Relaxed structures from a DFT study of Mo(HBr)(NH2)Br adsorbed on Mo/N-terminated β-Mo2N(001)

They can include metastable forms and reference structures, such as a clean host or a free molecule. Learned potentials proposed many of the starting structures, and made any amorphous part.

A slab (Br2H3Mo73N37), relaxed in rev-vdW-DF2 with the first 72 atoms held:
115
Lattice="12.0037 0 0 -3.0009 9.0027 0 0 0 27.5" pbc="T T F"
Mo 1.511 1.5 6
Mo 7.512 1.5 6
Mo -1.49 4.501 6
Mo 4.511 4.501 6
Mo 1.51 7.502 6
Mo 7.512 7.502 6
N 0.01 0 6.094
N 6.012 0 6.094
N 3.011 3.001 6.094
N 9.013 3.001 6.094
N 0.01 6.002 6.094
N 6.012 6.002 6.094
Mo 4.511 1.5 6.189
Mo 10.513 1.5 6.189
Mo 1.511 4.501 6.189
Mo 7.512 4.501 6.189
Mo -1.49 7.502 6.189
Mo 4.511 7.502 6.189
Mo 3.011 0 7.997
Mo 9.013 0 7.997
Mo 0.01 3.001 7.997
Mo 6.012 3.001 7.997
Mo 3.011 6.002 7.997
Mo 9.013 6.002 7.997
N 1.511 1.5 8.091
N 7.512 1.5 8.091
N -1.49 4.501 8.091
N 4.511 4.501 8.091
N 1.51 7.502 8.091
N 7.512 7.502 8.091
Mo 0.01 0 8.185
Mo 6.012 0 8.185
Mo 3.011 3.001 8.185
Mo 9.013 3.001 8.185
Mo 0.01 6.002 8.185
Mo 6.012 6.002 8.185
Mo 4.511 1.5 9.993
Mo 10.513 1.5 9.993
Mo 1.511 4.501 9.993
Mo 7.512 4.501 9.993
Mo -1.49 7.502 9.993
Mo 4.511 7.502 9.993
N 3.011 0 10.088
N 9.013 0 10.088
N 0.01 3.001 10.088
N 6.012 3.001 10.088
N 3.011 6.002 10.088
N 9.013 6.002 10.088
Mo 1.511 1.5 10.182
Mo 7.512 1.5 10.182
Mo -1.49 4.501 10.182
Mo 4.511 4.501 10.182
Mo 1.51 7.502 10.182
Mo 7.512 7.502 10.182
Mo 0.01 0 11.99
Mo 6.012 0 11.99
Mo 3.011 3.001 11.99
Mo 9.013 3.001 11.99
Mo 0.01 6.002 11.99
Mo 6.012 6.002 11.99
N 4.511 1.5 12.084
N 10.513 1.5 12.084
N 1.511 4.501 12.084
N 7.512 4.501 12.084
N -1.49 7.502 12.084
N 4.511 7.502 12.084
Mo 3.011 0 12.178
Mo 9.013 0 12.178
Mo 0.01 3.001 12.178
Mo 6.012 3.001 12.178
Mo 3.011 6.002 12.178
Mo 9.013 6.002 12.178
N 5.996 0.016 14.04
N 0.014 6.004 14.043
N -2.976 8.981 14.046
Mo 1.522 1.488 14.149
Mo 7.527 1.506 14.13
N 3.011 3.006 14.052
N 9.027 2.989 14.064
Mo 10.506 4.487 14.115
N 6 6.009 14.071
Mo 7.495 7.498 14.147
Mo 4.459 1.457 14.248
Mo 10.513 1.488 14.249
Mo 4.5 4.53 14.155
Mo 7.535 4.498 14.244
Mo -1.44 7.541 14.248
Mo 1.5 7.509 14.152
Mo 1.512 4.505 14.254
Mo 4.516 7.515 14.252
Mo -0.01 0.044 16.033
Mo 3.021 0.012 15.98
Mo 0.019 3.003 15.973
Mo 2.957 2.998 16.045
Mo 5.992 3.008 16.01
Mo 0.048 6.005 16.041
Mo 3.015 6.002 15.991
Mo 9.033 6.027 16.012
Mo 3.011 8.943 16.034
Mo 6.011 8.994 15.98
Mo 6.099 5.925 16.099
Mo 8.879 3.118 16.232
N -1.418 4.474 16.221
N 7.51 1.424 16.254
N 1.512 1.481 16.34
N 4.454 4.514 16.29
N 1.5 7.506 16.34
N 7.51 7.539 16.272
Mo 7.68 4.315 17.891
N 6.073 3.002 18.142
H 6.237 2.057 18.508
H 5.217 3.379 18.565
Br 9.286 6.178 18.632
Br 8.271 3.308 20.433
H 9.413 4.148 20.717

A slab (Br2H3Mo73N37), relaxed in rev-vdW-DF2 with the first 72 atoms held:
115
Lattice="12.0037 0 0 -3.0009 9.0027 0 0 0 27.5" pbc="T T F"
Mo 1.511 1.5 6
Mo 7.512 1.5 6
Mo -1.49 4.501 6
Mo 4.511 4.501 6
Mo 1.51 7.502 6
Mo 7.512 7.502 6
N 0.01 0 6.094
N 6.012 0 6.094
N 3.011 3.001 6.094
N 9.013 3.001 6.094
N 0.01 6.002 6.094
N 6.012 6.002 6.094
Mo 4.511 1.5 6.189
Mo 10.513 1.5 6.189
Mo 1.511 4.501 6.189
Mo 7.512 4.501 6.189
Mo -1.49 7.502 6.189
Mo 4.511 7.502 6.189
Mo 3.011 0 7.997
Mo 9.013 0 7.997
Mo 0.01 3.001 7.997
Mo 6.012 3.001 7.997
Mo 3.011 6.002 7.997
Mo 9.013 6.002 7.997
N 1.511 1.5 8.091
N 7.512 1.5 8.091
N -1.49 4.501 8.091
N 4.511 4.501 8.091
N 1.51 7.502 8.091
N 7.512 7.502 8.091
Mo 0.01 0 8.185
Mo 6.012 0 8.185
Mo 3.011 3.001 8.185
Mo 9.013 3.001 8.185
Mo 0.01 6.002 8.185
Mo 6.012 6.002 8.185
Mo 4.511 1.5 9.993
Mo 10.513 1.5 9.993
Mo 1.511 4.501 9.993
Mo 7.512 4.501 9.993
Mo -1.49 7.502 9.993
Mo 4.511 7.502 9.993
N 3.011 0 10.088
N 9.013 0 10.088
N 0.01 3.001 10.088
N 6.012 3.001 10.088
N 3.011 6.002 10.088
N 9.013 6.002 10.088
Mo 1.511 1.5 10.182
Mo 7.512 1.5 10.182
Mo -1.49 4.501 10.182
Mo 4.511 4.501 10.182
Mo 1.51 7.502 10.182
Mo 7.512 7.502 10.182
Mo 0.01 0 11.99
Mo 6.012 0 11.99
Mo 3.011 3.001 11.99
Mo 9.013 3.001 11.99
Mo 0.01 6.002 11.99
Mo 6.012 6.002 11.99
N 4.511 1.5 12.084
N 10.513 1.5 12.084
N 1.511 4.501 12.084
N 7.512 4.501 12.084
N -1.49 7.502 12.084
N 4.511 7.502 12.084
Mo 3.011 0 12.178
Mo 9.013 0 12.178
Mo 0.01 3.001 12.178
Mo 6.012 3.001 12.178
Mo 3.011 6.002 12.178
Mo 9.013 6.002 12.178
N 5.993 0.011 14.045
Mo 7.54 1.475 14.044
N 9.012 2.986 14.042
N 6.012 6.003 14.024
N 3.013 3.005 14.052
Mo 4.489 4.541 14.057
N 0.004 5.997 14.068
N -2.978 8.987 14.066
Mo 4.436 1.439 14.23
Mo 1.528 1.493 14.174
Mo 7.551 4.542 14.239
Mo 10.48 4.494 14.171
Mo 1.485 7.527 14.164
Mo 7.508 7.456 14.181
Mo 10.514 1.469 14.251
Mo 1.521 4.514 14.265
Mo -1.465 7.52 14.262
Mo 4.52 7.529 14.254
Mo 3.018 0.017 15.995
Mo 9.004 0.016 15.967
Mo 0.031 3.006 15.969
Mo 3.001 6.011 15.961
Mo 2.991 8.96 16.041
Mo 0.013 0.017 16.055
Mo 2.97 2.981 16.055
Mo 9.046 3.077 16.099
Mo 8.942 5.924 16.062
Mo 0.045 6.005 16.062
Mo 6.097 6.007 16.126
N 7.51 1.454 16.156
N 4.445 4.533 16.176
Mo 6.116 3.11 16.271
N -1.423 4.525 16.308
N 7.535 7.555 16.338
N 1.504 1.488 16.368
N 1.488 7.517 16.361
Mo 7.191 4.16 17.977
N 5.948 5.852 18.253
H 4.983 5.731 18.582
Br 9.122 2.582 18.704
H 6.371 6.63 18.771
Br 6.011 3.291 20.307
H 7.033 2.359 20.744

A slab (Br2H3Mo73N37), relaxed in rev-vdW-DF2 with the first 72 atoms held:
115
Lattice="12.0037 0 0 -3.0009 9.0027 0 0 0 27.5" pbc="T T F"
Mo 1.511 1.5 6
Mo 7.512 1.5 6
Mo -1.49 4.501 6
Mo 4.511 4.501 6
Mo 1.51 7.502 6
Mo 7.512 7.502 6
N 0.01 0 6.094
N 6.012 0 6.094
N 3.011 3.001 6.094
N 9.013 3.001 6.094
N 0.01 6.002 6.094
N 6.012 6.002 6.094
Mo 4.511 1.5 6.189
Mo 10.513 1.5 6.189
Mo 1.511 4.501 6.189
Mo 7.512 4.501 6.189
Mo -1.49 7.502 6.189
Mo 4.511 7.502 6.189
Mo 3.011 0 7.997
Mo 9.013 0 7.997
Mo 0.01 3.001 7.997
Mo 6.012 3.001 7.997
Mo 3.011 6.002 7.997
Mo 9.013 6.002 7.997
N 1.511 1.5 8.091
N 7.512 1.5 8.091
N -1.49 4.501 8.091
N 4.511 4.501 8.091
N 1.51 7.502 8.091
N 7.512 7.502 8.091
Mo 0.01 0 8.185
Mo 6.012 0 8.185
Mo 3.011 3.001 8.185
Mo 9.013 3.001 8.185
Mo 0.01 6.002 8.185
Mo 6.012 6.002 8.185
Mo 4.511 1.5 9.993
Mo 10.513 1.5 9.993
Mo 1.511 4.501 9.993
Mo 7.512 4.501 9.993
Mo -1.49 7.502 9.993
Mo 4.511 7.502 9.993
N 3.011 0 10.088
N 9.013 0 10.088
N 0.01 3.001 10.088
N 6.012 3.001 10.088
N 3.011 6.002 10.088
N 9.013 6.002 10.088
Mo 1.511 1.5 10.182
Mo 7.512 1.5 10.182
Mo -1.49 4.501 10.182
Mo 4.511 4.501 10.182
Mo 1.51 7.502 10.182
Mo 7.512 7.502 10.182
Mo 0.01 0 11.99
Mo 6.012 0 11.99
Mo 3.011 3.001 11.99
Mo 9.013 3.001 11.99
Mo 0.01 6.002 11.99
Mo 6.012 6.002 11.99
N 4.511 1.5 12.084
N 10.513 1.5 12.084
N 1.511 4.501 12.084
N 7.512 4.501 12.084
N -1.49 7.502 12.084
N 4.511 7.502 12.084
Mo 3.011 0 12.178
Mo 9.013 0 12.178
Mo 0.01 3.001 12.178
Mo 6.012 3.001 12.178
Mo 3.011 6.002 12.178
Mo 9.013 6.002 12.178
N 6.009 0.002 14.045
N 3.008 2.999 14.05
N 0.03 5.99 14.041
N 5.998 6.024 14.048
Mo 1.514 1.477 14.145
Mo 7.515 1.518 14.131
N 9 3.012 14.058
Mo 10.503 4.49 14.112
N -2.982 8.994 14.072
Mo 10.506 1.52 14.246
Mo 1.559 4.541 14.247
Mo 4.499 4.513 14.15
Mo 7.512 4.516 14.248
Mo 1.52 7.494 14.155
Mo 7.532 7.503 14.158
Mo 4.512 1.504 14.252
Mo -1.49 7.49 14.253
Mo 4.46 7.462 14.251
Mo 3.01 0.001 15.985
Mo 0.048 3.011 16.021
Mo 3.058 2.992 16.043
Mo 6.006 3.005 15.982
Mo 0.007 6.039 16.035
Mo 3.02 6.006 15.979
Mo 6.025 5.953 16.036
Mo 9.012 6.012 15.977
Mo 2.955 8.988 16.042
Mo 6.007 8.997 16.017
Mo 11.928 0.066 16.094
Mo 9.126 2.887 16.226
N -1.507 4.567 16.218
N 1.561 1.478 16.265
N 7.42 1.509 16.25
N 4.502 4.514 16.341
N 1.509 7.485 16.344
N 7.506 7.462 16.302
Mo 10.314 1.713 17.891
N 9.048 0.083 18.151
H 8.135 0.255 18.589
Br 0.188 3.285 18.638
H 6.452 8.233 18.554
Br 8.734 2.919 19.817
H 9.132 2.583 21.196

A slab (Br2H3Mo73N37), relaxed in rev-vdW-DF2 with the first 72 atoms held:
115
Lattice="12.0037 0 0 -3.0009 9.0027 0 0 0 27.5" pbc="T T F"
Mo 1.511 1.5 6
Mo 7.512 1.5 6
Mo -1.49 4.501 6
Mo 4.511 4.501 6
Mo 1.51 7.502 6
Mo 7.512 7.502 6
N 0.01 0 6.094
N 6.012 0 6.094
N 3.011 3.001 6.094
N 9.013 3.001 6.094
N 0.01 6.002 6.094
N 6.012 6.002 6.094
Mo 4.511 1.5 6.189
Mo 10.513 1.5 6.189
Mo 1.511 4.501 6.189
Mo 7.512 4.501 6.189
Mo -1.49 7.502 6.189
Mo 4.511 7.502 6.189
Mo 3.011 0 7.997
Mo 9.013 0 7.997
Mo 0.01 3.001 7.997
Mo 6.012 3.001 7.997
Mo 3.011 6.002 7.997
Mo 9.013 6.002 7.997
N 1.511 1.5 8.091
N 7.512 1.5 8.091
N -1.49 4.501 8.091
N 4.511 4.501 8.091
N 1.51 7.502 8.091
N 7.512 7.502 8.091
Mo 0.01 0 8.185
Mo 6.012 0 8.185
Mo 3.011 3.001 8.185
Mo 9.013 3.001 8.185
Mo 0.01 6.002 8.185
Mo 6.012 6.002 8.185
Mo 4.511 1.5 9.993
Mo 10.513 1.5 9.993
Mo 1.511 4.501 9.993
Mo 7.512 4.501 9.993
Mo -1.49 7.502 9.993
Mo 4.511 7.502 9.993
N 3.011 0 10.088
N 9.013 0 10.088
N 0.01 3.001 10.088
N 6.012 3.001 10.088
N 3.011 6.002 10.088
N 9.013 6.002 10.088
Mo 1.511 1.5 10.182
Mo 7.512 1.5 10.182
Mo -1.49 4.501 10.182
Mo 4.511 4.501 10.182
Mo 1.51 7.502 10.182
Mo 7.512 7.502 10.182
Mo 0.01 0 11.99
Mo 6.012 0 11.99
Mo 3.011 3.001 11.99
Mo 9.013 3.001 11.99
Mo 0.01 6.002 11.99
Mo 6.012 6.002 11.99
N 4.511 1.5 12.084
N 10.513 1.5 12.084
N 1.511 4.501 12.084
N 7.512 4.501 12.084
N -1.49 7.502 12.084
N 4.511 7.502 12.084
Mo 3.011 0 12.178
Mo 9.013 0 12.178
Mo 0.01 3.001 12.178
Mo 6.012 3.001 12.178
Mo 3.011 6.002 12.178
Mo 9.013 6.002 12.178
N 0.008 0 14.022
N 6.01 0 14.05
Mo 7.485 1.532 14.033
N 9.002 3.005 14.043
N 5.995 6.02 14.048
N 3.008 2.999 14.071
N 0.018 5.988 14.065
Mo 7.55 7.481 14.066
Mo 1.476 1.487 14.183
Mo 10.562 1.542 14.238
Mo -1.486 4.456 14.165
Mo 4.495 4.517 14.172
Mo 7.504 4.527 14.248
Mo 4.433 7.436 14.23
Mo 1.532 7.488 14.171
Mo 4.528 1.522 14.267
Mo 1.537 4.521 14.263
Mo -1.501 7.48 14.253
Mo 3.033 0.004 15.97
Mo 6.021 3.004 15.969
Mo 3.017 6.015 15.995
Mo 5.98 5.975 16.044
Mo 9.014 6.006 15.955
Mo 0.007 0.076 16.127
N 7.456 1.51 16.134
Mo -0.054 2.924 16.056
Mo 3.035 3.004 16.065
Mo 9.093 3.045 16.104
Mo 0 6.036 16.054
Mo 2.961 8.978 16.051
N 7.529 7.438 16.191
Mo 9.105 0.101 16.253
N 1.572 1.505 16.33
N -1.446 4.551 16.317
N 4.491 4.507 16.362
N 1.504 7.487 16.368
Mo 10.137 1.175 17.968
N 8.833 8.966 18.258
H 8.686 8.021 18.633
Br 8.569 3.106 18.692
H 0.607 0.398 18.768
Br 5.887 8.573 19.808
H 9.133 0.012 21.19

A slab (Br2H3Mo73N37), relaxed in rev-vdW-DF2 with the first 72 atoms held:
115
Lattice="12.0037 0 0 -3.0009 9.0027 0 0 0 27.5" pbc="T T F"
Mo 1.511 1.5 6
Mo 7.512 1.5 6
Mo -1.49 4.501 6
Mo 4.511 4.501 6
Mo 1.51 7.502 6
Mo 7.512 7.502 6
N 0.01 0 6.094
N 6.012 0 6.094
N 3.011 3.001 6.094
N 9.013 3.001 6.094
N 0.01 6.002 6.094
N 6.012 6.002 6.094
Mo 4.511 1.5 6.189
Mo 10.513 1.5 6.189
Mo 1.511 4.501 6.189
Mo 7.512 4.501 6.189
Mo -1.49 7.502 6.189
Mo 4.511 7.502 6.189
Mo 3.011 0 7.997
Mo 9.013 0 7.997
Mo 0.01 3.001 7.997
Mo 6.012 3.001 7.997
Mo 3.011 6.002 7.997
Mo 9.013 6.002 7.997
N 1.511 1.5 8.091
N 7.512 1.5 8.091
N -1.49 4.501 8.091
N 4.511 4.501 8.091
N 1.51 7.502 8.091
N 7.512 7.502 8.091
Mo 0.01 0 8.185
Mo 6.012 0 8.185
Mo 3.011 3.001 8.185
Mo 9.013 3.001 8.185
Mo 0.01 6.002 8.185
Mo 6.012 6.002 8.185
Mo 4.511 1.5 9.993
Mo 10.513 1.5 9.993
Mo 1.511 4.501 9.993
Mo 7.512 4.501 9.993
Mo -1.49 7.502 9.993
Mo 4.511 7.502 9.993
N 3.011 0 10.088
N 9.013 0 10.088
N 0.01 3.001 10.088
N 6.012 3.001 10.088
N 3.011 6.002 10.088
N 9.013 6.002 10.088
Mo 1.511 1.5 10.182
Mo 7.512 1.5 10.182
Mo -1.49 4.501 10.182
Mo 4.511 4.501 10.182
Mo 1.51 7.502 10.182
Mo 7.512 7.502 10.182
Mo 0.01 0 11.99
Mo 6.012 0 11.99
Mo 3.011 3.001 11.99
Mo 9.013 3.001 11.99
Mo 0.01 6.002 11.99
Mo 6.012 6.002 11.99
N 4.511 1.5 12.084
N 10.513 1.5 12.084
N 1.511 4.501 12.084
N 7.512 4.501 12.084
N -1.49 7.502 12.084
N 4.511 7.502 12.084
Mo 3.011 0 12.178
Mo 9.013 0 12.178
Mo 0.01 3.001 12.178
Mo 6.012 3.001 12.178
Mo 3.011 6.002 12.178
Mo 9.013 6.002 12.178
N 3.03 2.986 14.041
N 8.999 3.022 14.044
N 0.005 0.003 14.057
Mo 1.481 1.516 14.057
N 0.008 5.996 14.062
N 6.017 6.005 14.063
Mo 1.517 7.467 14.134
N 3.017 8.998 14.051
Mo 4.543 1.522 14.243
Mo 7.494 1.508 14.155
Mo 10.508 1.537 14.244
Mo -1.461 4.505 14.169
Mo 1.518 4.477 14.238
Mo 4.532 4.48 14.159
Mo 7.529 7.519 14.163
Mo 7.469 4.466 14.254
Mo -1.499 7.494 14.273
Mo 4.521 7.513 14.257
Mo 3.038 0.045 16.03
Mo 6.019 0.018 16.047
Mo -0.013 2.939 16.011
Mo 6.01 2.992 15.989
Mo 8.989 2.981 16.03
Mo 3.025 3.078 16.035
Mo 3.024 6.004 15.98
Mo 5.981 8.987 15.971
Mo -0.036 6.039 16.135
Mo 5.962 6.005 16.054
Mo 8.985 5.987 16.075
Mo -2.997 8.996 16.114
N 1.583 1.546 16.152
N 7.502 1.508 16.34
N 10.515 4.429 16.299
N 1.607 7.468 16.267
N 7.442 7.507 16.287
N 4.538 4.498 16.355
Mo -1.313 7.547 17.573
N 9.132 6.222 18.201
Br 11.388 1.42 18.384
H 9.445 5.392 18.717
H 8.288 6.588 18.654
H 0.855 0.54 19.474
Br -1.086 8.59 20.09
